Relaxed surfaces of MgIn2O4 (P4122)

Miller indices refer to the conventional cell with roughly a = 6.3 Å, c = 8.9 Å. A slab's termination, or an adsorbate's site, needn't be the most stable one. Unless it was free, the lattice is the bulk crystal's, which may come from another functional.

A (001) slab (32 In, 16 Mg and 64 O atoms), relaxed in r2SCAN:
112
Lattice="8.878 0 0 0 8.878 0 0 0 32.1065" pbc="T T F"
In 1.454 0.734 8.029
O 8.038 0.934 8.09
O 1.327 3.169 8.153
O 3.248 5.349 8.175
O 5.802 7.913 8.219
In 5.697 1.079 8.311
O 3.423 1.232 8.257
In 1.205 5.464 8.321
O 1.008 7.654 8.302
O 5.459 3.067 8.425
Mg 3.463 3.36 8.388
O 8.041 5.666 8.364
Mg 7.809 7.709 8.384
In 4.462 6.663 9.219
In 8.649 2.492 9.344
O 1.158 1.028 10.306
O 3.437 3.262 10.437
O 7.904 7.74 10.431
In 3.346 1.142 10.506
O 5.508 1.193 10.501
Mg 5.482 3.389 10.46
O 1.046 5.629 10.496
In 7.679 5.619 10.456
Mg 1.078 7.747 10.496
O 3.21 7.841 10.501
O 5.54 5.494 10.578
O 7.538 3.468 10.655
In 2.256 4.419 11.648
In 6.699 8.851 11.66
O 5.563 3.43 12.607
O 1.15 7.885 12.565
O 3.17 1.018 12.657
Mg 1.057 1.059 12.724
Mg 5.484 5.5 12.696
O 7.624 5.479 12.665
In 3.286 7.7 12.69
O 1.012 3.169 12.768
In 7.689 3.297 12.784
O 5.46 7.627 12.791
O 7.887 1.156 12.855
O 3.423 5.582 12.871
In 4.428 2.227 13.825
In 0.004 6.681 13.806
O 1.022 1.14 14.816
O 5.461 5.579 14.819
Mg 7.832 1.047 14.948
O 7.859 3.195 14.929
Mg 3.391 5.495 14.944
O 3.412 7.634 14.876
O 5.683 1.021 14.981
In 1.168 3.269 14.95
O 1.236 5.463 14.979
In 5.6 7.706 14.953
O 3.294 3.419 15.068
O 7.74 7.856 15.065
In 2.205 8.863 16.04
In 6.644 4.454 16.066
O 7.733 1.02 17.039
O 3.301 5.461 17.041
O 1.244 3.418 17.125
O 5.675 7.854 17.128
O 3.42 1.244 17.178
In 5.607 1.17 17.156
Mg 3.393 3.392 17.159
In 1.161 5.611 17.153
O 7.851 5.683 17.23
Mg 7.83 7.822 17.163
O 5.461 3.299 17.291
O 1.022 7.738 17.288
In 8.867 2.212 18.282
In 4.443 6.636 18.301
O 7.862 7.735 19.235
In 3.25 1.142 19.322
O 5.451 1.27 19.338
O 3.448 3.283 19.251
O 1.021 5.69 19.316
Mg 5.496 3.38 19.382
O 7.609 3.421 19.449
In 7.725 5.617 19.417
Mg 1.045 7.817 19.411
O 3.185 7.838 19.442
O 1.124 1.009 19.499
O 5.589 5.432 19.542
In 2.26 4.466 20.447
In 6.695 0.02 20.459
O 3.099 0.971 21.452
O 1.101 7.823 21.528
Mg 1.043 1.05 21.647
O 1.069 3.246 21.605
In 7.785 3.297 21.601
O 7.649 5.476 21.606
Mg 5.517 5.57 21.611
O 5.485 7.688 21.61
O 7.876 1.177 21.67
O 3.465 5.577 21.675
In 3.24 7.698 21.65
O 5.597 3.411 21.8
In 4.21 1.947 22.762
In 0.023 6.654 22.887
Mg 7.902 1.079 23.718
O 1.02 1.372 23.682
Mg 3.37 5.608 23.723
O 3.602 7.651 23.743
O 7.862 3.207 23.849
In 1.258 3.36 23.796
O 5.447 5.663 23.804
In 5.644 7.853 23.785
O 1.363 5.404 23.887
O 7.687 7.968 23.931
O 5.766 1.27 23.954
O 3.599 3.505 24.016
In 5.893 3.705 24.077

A (001) slab (16 In, 8 Mg and 32 O atoms), relaxed in r2SCAN with the first 28 atoms held:
56
Lattice="6.2777 0 0 0 6.2777 0 0 0 31.1242" pbc="T T F"
O 0.086 4.75 11.612
Mg 1.488 0 11.74
In 1.491 3.139 11.74
O 2.983 4.742 11.691
O 2.983 1.536 11.788
O 0.086 1.528 11.868
In 4.717 4.717 12.85
O 1.528 0.086 13.832
O 1.536 2.983 13.912
Mg 0 1.488 13.961
In 3.139 1.491 13.961
O 4.742 2.983 14.009
O 4.75 0.086 14.089
In 1.56 4.717 15.071
O 3.294 1.536 16.133
O 6.192 1.528 16.053
Mg 4.789 0 16.181
In 4.787 3.139 16.181
O 3.294 4.742 16.23
O 6.192 4.75 16.31
In 1.56 1.56 17.292
O 4.75 6.192 18.274
O 4.742 3.294 18.354
Mg 0 4.789 18.402
In 3.139 4.787 18.402
O 1.536 3.294 18.451
O 1.528 6.192 18.53
In 4.717 1.56 19.513
O 6.156 1.516 7.203
O 3.368 1.519 7.268
O 3.585 4.748 7.328
Mg 4.778 0.097 7.43
In 4.777 3.029 7.374
O 5.941 4.747 7.421
In 1.601 1.569 8.307
O 1.531 3.294 9.543
O 4.733 3.297 9.54
In 3.126 4.782 9.488
Mg 6.254 4.781 9.521
O 4.742 6.187 9.478
O 1.522 6.189 9.593
In 4.716 1.569 10.65
Mg 1.497 0.004 20.612
In 1.496 3.146 20.613
O 0.082 4.753 20.566
O 2.968 4.751 20.598
O 0.109 1.525 20.713
O 2.984 1.537 20.665
In 4.67 4.688 21.798
Mg 6.236 1.522 22.717
O 1.552 0.18 22.808
In 3.226 1.518 22.8
O 1.552 2.93 22.839
O 4.78 2.946 22.926
O 4.793 0.112 22.983
In 1.066 4.721 23.908

A (211) slab (32 In, 16 Mg and 64 O atoms), relaxed in r2SCAN with the first 43 atoms held:
112
Lattice="10.8776 0 0 -3.6316 12.0226 0 0 0 24.9115" pbc="T T F"
O 1.032 10.939 10.541
O 2.74 4.951 10.608
In 1.82 1.366 10.77
In -0.006 7.374 10.793
Mg 5.441 0.776 11.047
In 4.488 3.769 11.15
In -0.86 3.879 11.083
Mg 2.764 9.892 11.082
In 3.625 6.871 11.183
Mg -2.768 9.779 11.151
In 9.062 0.261 11.447
In 7.257 6.294 11.455
O 6.288 2.65 11.653
O 4.45 8.789 11.656
O 3.469 11.729 11.748
O -1.036 8.821 11.838
O -1.866 11.598 11.838
O 0.888 2.859 11.889
O 0.055 5.635 11.896
O 5.309 5.669 11.866
In -0.002 10.613 12.388
Mg 1.814 4.686 12.524
O 4.594 0.463 12.992
O 1.862 9.676 13.015
O 3.572 3.695 13.084
O 9.195 3.652 13.101
O 2.8 6.419 13.107
O 7.404 9.537 13.091
O 8.287 6.567 13.218
O 9.994 0.579 13.285
In 5.443 9.017 13.447
In 7.248 3.002 13.47
Mg -1.814 8.426 13.724
Mg 4.486 5.406 13.828
Mg -0.859 5.519 13.759
In -2.767 11.419 13.827
In 2.763 11.529 13.76
In 0.002 2.498 13.86
In 3.634 1.922 14.132
In 1.807 7.911 14.124
O 0.827 4.417 14.333
O -0.967 10.3 14.329
O -0.154 7.357 14.425
Mg 2.045 1.483 7.528
O 1.885 10.018 7.617
O 3.6 0.473 7.698
O 3.019 6.256 7.663
O 2.836 3.15 7.755
O 9.041 0.301 7.893
O 7.246 6.215 7.888
O 8.407 3.353 7.969
O 6.5 9.278 8.003
In 5.247 5.82 8.188
In 3.486 11.575 8.216
In 2.867 8.275 8.401
Mg 4.428 2.13 8.505
Mg 9.794 2.122 8.51
Mg 8.955 5.168 8.496
In 8.098 8.069 8.524
In 7.075 11.167 8.506
In 0.152 10.709 8.639
In 1.921 4.721 8.66
O 0.722 1.09 8.871
O -0.043 4.113 9.035
O -1.04 6.984 8.997
O -1.836 10.084 8.981
O 6.153 1.164 9.104
O 5.314 3.932 9.113
O 4.641 7.354 9.384
O 3.852 9.951 9.37
In 7.227 2.983 9.598
Mg 5.542 9.05 9.911
O 1.925 8.011 10.342
O 9.111 2.035 10.428
O 8.203 4.798 10.413
O 3.764 1.873 10.452
O 7.264 8.095 10.506
O 6.498 10.811 10.518
O 5.354 7.192 14.439
O 6.175 4.398 14.497
O 4.517 10.541 14.514
O 1.704 1.316 14.617
O 7.277 1.275 14.584
In 7.221 6.212 15.041
Mg 9.042 0.257 15.26
O 8.202 7.988 15.551
O 9.11 5.294 15.73
O 10.005 2.028 15.821
O 7.259 11.358 15.845
O 1.799 11.272 15.916
O 4.688 2.222 16
O 3.687 5.115 15.989
O 2.886 8.281 15.956
In 1.613 4.862 16.211
In -0.184 10.72 16.247
Mg 6.473 1.13 16.429
Mg 5.551 4.12 16.375
Mg 0.783 1.094 16.477
In 8.76 3.474 16.545
In 4.591 7.096 16.455
In -0.846 7.278 16.473
In 3.754 10.126 16.505
In 7.472 9.491 16.734
O 6.208 5.906 16.906
O 4.326 11.997 16.968
O 5.485 8.964 17.11
O 6.965 2.93 17.167
O 1.486 2.983 17.241
O 2.478 0.24 17.301
O 0.635 6.226 17.327
O -1.254 9.269 17.3
In 3.244 2.087 17.388

A (110) slab (48 In, 24 Mg and 96 O atoms), relaxed in r2SCAN:
168
Lattice="8.8832 0 0 0 17.7559 0 0 0 27.657" pbc="T T F"
O 8.871 1.006 8.058
O 6.672 7.859 8.06
O 8.872 9.882 8.055
O 6.672 16.737 8.06
O 2.021 3.241 8.175
O 4.64 5.628 8.174
O 2.022 12.119 8.173
O 4.639 14.506 8.173
O 4.454 0.898 8.331
O 6.925 3.276 8.321
O 8.62 5.593 8.321
O 2.208 7.971 8.332
O 4.455 9.776 8.331
O 6.927 12.154 8.319
O 8.62 14.472 8.32
O 2.208 16.849 8.332
In 6.682 1.117 8.406
In 2.221 1.203 8.375
Mg 0.056 3.458 8.352
Mg 6.605 5.416 8.351
In 4.44 7.666 8.375
In 8.864 7.75 8.404
In 6.683 9.995 8.404
In 2.221 10.08 8.373
Mg 0.057 12.338 8.35
Mg 6.605 14.295 8.351
In 4.44 16.544 8.375
In 8.863 16.629 8.405
In 3.33 4.435 9.265
In 3.33 13.312 9.265
O 8.848 3.413 10.403
O 6.697 5.459 10.403
O 8.849 12.291 10.402
O 6.697 14.336 10.403
O 2.362 1.024 10.487
O 6.45 1.224 10.508
In 6.633 3.321 10.514
In 0.028 5.55 10.515
O 0.212 7.647 10.506
O 4.3 7.848 10.486
O 2.362 9.902 10.485
O 6.451 10.101 10.507
In 6.634 12.199 10.512
In 0.028 14.429 10.515
O 0.211 16.526 10.507
O 4.3 16.726 10.487
Mg 4.41 1.065 10.576
O 4.446 3.233 10.563
O 2.215 5.639 10.562
Mg 2.252 7.807 10.575
Mg 4.41 9.944 10.575
O 4.447 12.111 10.562
O 2.216 14.516 10.562
Mg 2.252 16.684 10.575
In 1.115 2.186 11.633
In 5.549 6.69 11.633
In 1.116 11.064 11.632
In 5.549 15.567 11.633
Mg 6.667 1.039 12.588
O 4.567 1.152 12.622
O 2.096 7.725 12.621
Mg 8.879 7.837 12.588
Mg 6.668 9.917 12.587
O 4.567 10.03 12.621
O 2.096 16.602 12.622
Mg 8.879 16.715 12.588
O 8.743 1.012 12.743
O 6.601 3.2 12.667
O 0.062 5.676 12.668
O 6.804 7.864 12.743
O 8.744 9.89 12.742
O 6.602 12.078 12.666
O 0.062 14.554 12.668
O 6.804 16.742 12.743
In 4.418 3.283 12.777
In 2.246 5.594 12.777
In 4.418 12.161 12.777
In 2.246 14.471 12.777
O 2.257 3.412 12.878
O 4.407 5.465 12.878
O 2.257 12.289 12.878
O 4.407 14.343 12.878
In 3.33 -0.001 13.793
In 3.331 8.878 13.793
In 7.772 4.439 13.864
In 7.772 13.317 13.864
O 6.698 1.027 14.779
O 8.848 7.852 14.779
O 6.699 9.906 14.779
O 8.848 16.73 14.779
In 8.859 1.156 14.88
O 4.301 3.427 14.914
O 2.362 5.453 14.914
In 6.687 7.724 14.88
In 8.86 10.034 14.88
O 4.302 12.304 14.915
O 2.362 14.331 14.914
In 6.687 16.601 14.88
O 2.159 1.239 14.99
O 0.125 3.287 15.035
O 6.538 5.593 15.035
O 4.504 7.641 14.989
O 2.16 10.117 14.991
O 0.125 12.165 15.036
O 6.538 14.47 15.036
O 4.504 16.518 14.989
Mg 2.225 3.4 15.069
Mg 4.438 5.48 15.069
Mg 2.226 12.278 15.07
Mg 4.438 14.358 15.069
In 5.557 2.253 16.024
In 1.108 6.628 16.024
In 5.557 11.131 16.025
In 1.108 15.505 16.024
In 2.192 1.118 17.143
O 0.005 1.206 17.094
O 2.009 3.215 17.149
Mg 8.851 3.374 17.081
Mg 6.694 5.511 17.082
O 4.653 5.669 17.15
O 6.657 7.679 17.095
In 4.47 7.766 17.142
In 2.192 9.996 17.145
O 0.005 10.084 17.095
Mg 8.852 12.251 17.082
Mg 6.694 14.388 17.082
In 4.47 16.645 17.142
O 6.657 16.556 17.095
O 6.804 3.415 17.17
O 8.741 5.469 17.17
O 2.01 12.094 17.15
O 6.804 12.293 17.172
O 8.741 14.347 17.171
O 4.653 14.548 17.151
O 4.407 1.026 17.254
O 2.256 7.858 17.254
O 4.408 9.903 17.255
O 2.255 16.736 17.254
In 7.772 0.004 18.392
In 7.772 8.882 18.392
Mg 4.497 0.981 19.305
O 2.484 1.163 19.336
In 6.663 3.236 19.282
In 2.24 3.322 19.251
O 0.013 3.541 19.326
O 6.65 5.345 19.325
In 4.422 5.566 19.252
In 8.881 5.651 19.282
O 4.178 7.723 19.337
Mg 2.163 7.9 19.306
Mg 4.499 9.857 19.307
O 2.485 10.041 19.337
In 6.663 12.114 19.284
In 2.241 12.2 19.253
O 0.013 12.419 19.326
O 6.65 14.224 19.325
In 4.422 14.445 19.253
In 8.882 14.529 19.282
O 4.178 16.602 19.336
Mg 2.164 16.779 19.305
O 6.462 1.198 19.482
O 0.198 7.689 19.484
O 6.463 10.076 19.484
O 0.198 16.567 19.483
O 4.43 3.433 19.599
O 2.231 5.458 19.597
O 4.43 12.313 19.602
O 2.231 14.336 19.597
